Relaxed structures: P63/mmc Ti(10-11) on Fm-3m ScSe(100)

3 cells of Ti(10-11) on 3 of ScSe(100), with [2-1-1-3] along [001]; the film is strained by +0.8% and −4.7% in the plane and +2.5% along its normal. The learned potential PET-MAD placed the film on the substrate, for up to three pairs of terminations. DFT then relaxed up to 6 Å on each side of the interface, with the rest of the substrate held and the rest of the film rigid, and the same atoms of each slab alone.

The interface (Sc15Se15Ti36), relaxed in r2SCAN+rVV10:
66
Lattice="3.8564 3.8564 0 -7.7129 3.8564 0 0 0 38.4" pbc="T T F"
Se -1.93 1.918 6.853
Se -5.786 5.774 6.853
Se -1.93 5.774 6.853
Sc -3.858 3.846 7.209
Sc -0.002 3.846 7.209
Sc -3.858 7.703 7.209
Sc -1.929 1.918 9.636
Sc -5.785 5.774 9.636
Sc -1.929 5.774 9.636
Se -3.859 3.847 9.776
Se -0.003 3.847 9.776
Se -3.859 7.703 9.776
Sc 0 0 12.426
Se -1.928 1.928 12.426
Se 1.928 1.928 12.426
Sc -3.856 3.856 12.426
Sc 0 3.856 12.426
Se -1.928 5.785 12.426
Se -3.859 3.86 15.082
Se 0.006 3.852 15.096
Se 3.853 3.857 15.055
Sc -1.922 1.933 15.283
Sc -1.938 5.785 15.337
Sc -5.781 5.779 15.355
Sc -3.832 7.688 17.642
Sc -3.921 3.71 17.713
Sc 0.036 4.015 17.747
Se -1.769 1.939 18.045
Se -2.064 5.753 18.144
Se 1.924 1.927 18.202
Ti 2.231 3.971 20.106
Ti -6.049 3.771 20.22
Ti -3.91 5.49 20.173
Ti 0.069 2.296 20.277
Ti -2.697 2.749 20.321
Ti -1.098 5.004 20.529
Ti -4.286 3.315 22.392
Ti 0.884 4.567 22.419
Ti -5.618 5.819 22.367
Ti -0.192 0.486 22.505
Ti -1.45 3.097 22.723
Ti -2.764 5.707 22.695
Ti -0.816 5.228 24.638
Ti 0.476 2.635 24.654
Ti -5.971 3.951 24.652
Ti -1.894 1.235 24.948
Ti -3.179 3.806 24.948
Ti -4.465 6.377 24.948
Ti 0.082 0.768 26.907
Ti -1.203 3.339 26.907
Ti -2.489 5.91 26.907
Ti -3.573 1.931 27.204
Ti 1.569 3.216 27.204
Ti -4.859 4.502 27.204
Ti -1.589 1.476 29.168
Ti -2.874 4.046 29.168
Ti -4.16 6.617 29.168
Ti 1.188 1.318 29.548
Ti -0.097 3.889 29.548
Ti -1.383 6.46 29.548
Ti -3.209 2.222 31.31
Ti 1.933 3.508 31.31
Ti -4.495 4.793 31.31
Ti -0.446 2.089 31.632
Ti -1.731 4.66 31.632
Ti -3.017 7.231 31.632

The strained slab of P63/mmc Ti(10-11) alone (Ti36), relaxed in r2SCAN+rVV10:
36
Lattice="3.8564 3.8564 0 -7.7129 3.8564 0 0 0 25.6" pbc="T T F"
Ti -2.638 2.601 7.053
Ti 2.504 3.886 7.053
Ti -3.923 5.174 7.054
Ti 0.119 2.366 7.422
Ti -6.307 3.653 7.421
Ti -1.166 4.937 7.423
Ti -4.253 3.348 9.211
Ti 0.888 4.632 9.211
Ti -5.54 5.916 9.212
Ti -0.193 0.561 9.556
Ti -1.478 3.133 9.556
Ti -2.763 5.705 9.557
Ti 0.479 2.681 11.515
Ti -5.949 3.967 11.516
Ti -0.807 5.252 11.515
Ti -1.897 1.258 11.821
Ti -3.182 3.829 11.821
Ti -4.468 6.4 11.821
Ti 0.079 0.791 13.78
Ti -1.206 3.362 13.78
Ti -2.492 5.933 13.78
Ti -3.576 1.953 14.078
Ti 1.566 3.239 14.078
Ti -4.862 4.524 14.078
Ti -1.592 1.498 16.041
Ti -2.877 4.069 16.041
Ti -4.162 6.64 16.041
Ti 1.186 1.34 16.422
Ti -5.242 2.626 16.422
Ti -0.1 3.911 16.422
Ti -3.212 2.245 18.183
Ti 1.93 3.53 18.183
Ti -4.497 4.816 18.183
Ti -0.449 2.112 18.505
Ti -1.734 4.683 18.505
Ti -3.019 7.254 18.505
